Relaxed structures: P63/mmc AuSn(0001) on P63/m Sr3GaN3(0001)

3 cells of AuSn(0001) on 1 of Sr3GaN3(0001), with [01-10] along [11-20]; the film is strained by +0.5% and +0.5% in the plane and −0.1% along its normal. The learned potential PET-MAD placed the film on the substrate, for up to three pairs of terminations. DFT then relaxed up to 6 Å on each side of the interface, with the rest of the substrate held and the rest of the film rigid, and the same atoms of each slab alone.

The interface (15 Au, 9 Ga, 27 N, 15 Sn and 27 Sr atoms), relaxed in r2SCAN+rVV10:
93
Lattice="7.5487 0 0 -3.7743 6.5373 0 0 0 50.4" pbc="T T F"
Ga 3.77 2.177 7.218
N 2.725 0.563 7.382
N 5.687 2.08 7.386
Sr 0.81 2.263 7.368
N 2.894 3.886 7.385
Sr -2.224 4.703 7.37
Sr 1.408 6.108 7.367
Sr 2.437 0.483 10.018
Sr 5.912 1.869 10.019
N 0.778 2.618 9.993
Sr 2.974 4.186 10.019
Ga -0.002 4.359 9.983
N -1.901 4.553 9.993
N 1.117 5.906 9.994
N 2.675 0.616 12.71
N 5.677 2.008 12.71
Ga 3.774 2.179 12.71
Sr 0.797 2.339 12.71
N 2.971 3.913 12.71
Sr -2.147 4.678 12.71
Sr 1.35 6.058 12.71
Sr 2.424 0.479 15.411
Sr 5.922 1.86 15.411
N 0.804 2.625 15.411
Sr 2.977 4.199 15.411
Ga 0 4.358 15.411
N -1.903 4.529 15.411
N 1.099 5.921 15.411
N 2.675 0.616 18.111
N 5.677 2.008 18.111
Ga 3.774 2.179 18.111
Sr 0.797 2.339 18.111
N 2.971 3.913 18.111
Sr -2.147 4.678 18.111
Sr 1.35 6.058 18.111
Sr 2.424 0.479 20.812
Sr 5.922 1.86 20.812
N 0.804 2.625 20.812
Sr 2.977 4.199 20.812
Ga 0 4.358 20.812
N -1.903 4.529 20.812
N 1.099 5.921 20.812
N 2.675 0.616 23.512
N 5.677 2.008 23.512
Ga 3.774 2.179 23.512
Sr 0.797 2.339 23.512
N 2.971 3.913 23.512
Sr -2.147 4.678 23.512
Sr 1.35 6.058 23.512
Sr 2.433 0.481 26.178
Sr 5.918 1.866 26.178
N 0.793 2.62 26.241
Sr 2.976 4.192 26.178
Ga 0.001 4.358 26.245
N -1.9 4.541 26.242
N 1.109 5.913 26.241
N 2.722 0.583 28.768
N 5.684 2.062 28.767
N 2.92 3.888 28.766
Ga 3.776 2.179 28.913
Sr 0.776 2.288 28.898
Sr -2.178 4.726 28.902
Sr 1.408 6.064 28.898
Au 2.637 0.353 30.936
Au 5.954 2.109 30.933
Au 2.762 4.108 30.932
Sn -0.007 4.356 32.09
Sn -3.769 6.532 32.151
Sn 3.779 2.187 32.724
Au -1.098 2.174 33.595
Au 2.397 4.474 33.592
Au -1.324 6.382 33.591
Sn 5.02 0.025 35.002
Sn 1.287 2.171 35.002
Sn 5.01 4.328 34.99
Au 6.288 2.171 36.394
Au 2.513 4.351 36.394
Au -1.261 6.53 36.394
Sn 3.771 2.171 37.789
Sn -0.003 4.351 37.789
Sn 3.771 6.53 37.789
Au 6.286 2.17 39.19
Au 2.512 4.349 39.19
Au -1.262 6.529 39.19
Sn 1.257 2.17 40.612
Sn 5.031 4.349 40.612
Sn 1.257 6.528 40.612
Au 6.29 2.17 42.056
Au 2.515 4.349 42.056
Au -1.259 6.529 42.056
Sn 3.773 2.169 43.216
Sn -0.001 4.348 43.216
Sn 3.773 6.527 43.216

The strained slab of P63/mmc AuSn(0001) alone (15 Au and 15 Sn atoms), relaxed in r2SCAN+rVV10:
30
Lattice="7.5487 0 0 -3.7743 6.5373 0 0 0 25.6" pbc="T T F"
Au 2.791 0.468 6.717
Au -0.983 2.647 6.717
Au 2.792 4.826 6.717
Sn 0.236 0.401 7.679
Sn 4.011 2.579 7.679
Sn 0.236 4.759 7.679
Au 6.105 1.848 9.411
Au 2.33 4.027 9.411
Au -1.444 6.207 9.411
Sn 1.129 1.947 10.679
Sn 4.903 4.126 10.679
Sn 1.129 6.305 10.679
Au -1.256 2.175 12.18
Au 2.518 4.354 12.18
Au -1.256 6.533 12.18
Sn 3.776 2.175 13.575
Sn 0.002 4.354 13.575
Sn -3.772 6.533 13.575
Au 6.291 2.174 14.976
Au 2.517 4.353 14.976
Au -1.257 6.532 14.976
Sn 1.262 2.173 16.399
Sn -2.512 4.353 16.399
Sn 1.262 6.532 16.399
Au -1.254 2.174 17.843
Au 2.521 4.353 17.843
Au -1.254 6.532 17.843
Sn 3.778 2.173 19.002
Sn 0.004 4.352 19.002
Sn -3.771 6.531 19.002

The interface (15 Au, 9 Ga, 27 N, 15 Sn and 27 Sr atoms), relaxed in r2SCAN+rVV10:
93
Lattice="7.5487 0 0 -3.7743 6.5373 0 0 0 50.4" pbc="T T F"
Ga 3.77 2.177 7.171
N 2.725 0.563 7.335
N 5.687 2.08 7.338
Sr 0.81 2.263 7.32
N 2.894 3.886 7.338
Sr -2.224 4.703 7.322
Sr 1.408 6.108 7.319
N 0.778 2.618 9.945
Ga -0.002 4.359 9.935
N -1.901 4.553 9.945
N 1.117 5.906 9.946
Sr 2.437 0.483 9.97
Sr 5.912 1.869 9.971
Sr 2.974 4.186 9.971
N 2.675 0.616 12.662
N 5.677 2.008 12.662
Ga 3.774 2.179 12.662
Sr 0.797 2.339 12.662
N 2.971 3.913 12.662
Sr -2.147 4.678 12.662
Sr 1.35 6.058 12.662
Sr 2.424 0.479 15.363
Sr 5.922 1.86 15.363
N 0.804 2.625 15.363
Sr 2.977 4.199 15.363
Ga 0 4.358 15.363
N -1.903 4.529 15.363
N 1.099 5.921 15.363
N 2.675 0.616 18.063
N 5.677 2.008 18.063
Ga 3.774 2.179 18.063
Sr 0.797 2.339 18.063
N 2.971 3.913 18.063
Sr -2.147 4.678 18.063
Sr 1.35 6.058 18.063
Sr 2.424 0.479 20.764
Sr 5.922 1.86 20.764
N 0.804 2.625 20.764
Sr 2.977 4.199 20.764
Ga 0 4.358 20.764
N -1.903 4.529 20.764
N 1.099 5.921 20.764
N 2.675 0.616 23.464
N 5.677 2.008 23.464
Ga 3.774 2.179 23.464
Sr 0.797 2.339 23.464
N 2.971 3.913 23.464
Sr -2.147 4.678 23.464
Sr 1.35 6.058 23.464
Sr 2.431 0.489 26.123
Sr 5.913 1.866 26.124
Sr 2.982 4.193 26.124
N 0.797 2.628 26.205
Ga 0.001 4.363 26.189
N -1.899 4.541 26.203
N 1.106 5.919 26.205
N 2.725 0.59 28.834
N 5.683 2.073 28.829
Sr 0.789 2.299 28.797
N 2.922 3.894 28.831
Sr -2.181 4.719 28.8
Sr 1.4 6.081 28.798
Ga 3.775 2.184 28.96
Sn 2.556 0.164 31.058
Sn 6.134 2.146 31.051
Sn 2.64 4.256 31.052
Au 0.008 4.364 31.559
Au -0.002 0.011 31.818
Au 3.773 2.184 32.188
Sn 1.205 2.175 33.544
Sn 1.256 6.489 33.542
Sn -2.508 4.377 33.559
Au -0.007 4.358 34.718
Au 7.535 0.004 34.781
Au 3.763 2.182 34.907
Sn 2.515 0.017 36.237
Sn -1.26 2.196 36.237
Sn 2.515 4.375 36.237
Au -0.002 0.017 37.632
Au 3.773 2.196 37.632
Au -0.001 4.375 37.632
Sn 5.035 0.021 39.069
Sn 1.26 2.2 39.069
Sn -2.514 4.379 39.069
Au 0.006 0.02 40.419
Au 3.78 2.199 40.419
Au 0.006 4.378 40.419
Sn 2.508 0.014 42.058
Sn -1.267 2.193 42.058
Sn 2.508 4.372 42.058
Au 7.536 0.012 43.213
Au 3.761 2.192 43.213
Au -0.013 4.371 43.213

The strained slab of P63/mmc AuSn(0001) alone (15 Au and 15 Sn atoms), relaxed in r2SCAN+rVV10:
30
Lattice="7.5487 0 0 -3.7743 6.5373 0 0 0 25.6" pbc="T T F"
Sn 2.516 0.025 6.588
Sn -1.258 2.204 6.588
Sn 2.516 4.383 6.588
Au -0.001 0.024 7.779
Au 3.774 2.203 7.779
Au -0.001 4.382 7.779
Sn 5.026 0.013 9.178
Sn 1.252 2.192 9.178
Sn -2.523 4.371 9.178
Au -0.004 0.014 10.635
Au 3.77 2.193 10.635
Au -0.004 4.372 10.635
Sn 2.518 0.022 12.027
Sn -1.257 2.201 12.027
Sn 2.518 4.38 12.027
Au 0.001 0.022 13.421
Au 3.776 2.201 13.421
Au 0.001 4.38 13.421
Sn 5.037 0.025 14.859
Sn 1.263 2.205 14.859
Sn -2.511 4.384 14.859
Au 0.008 0.025 16.209
Au 3.783 2.204 16.209
Au 0.008 4.383 16.209
Sn 2.51 0.018 17.847
Sn -1.264 2.197 17.847
Sn 2.51 4.377 17.847
Au -0.01 0.017 19.003
Au 3.764 2.196 19.003
Au -0.01 4.375 19.003
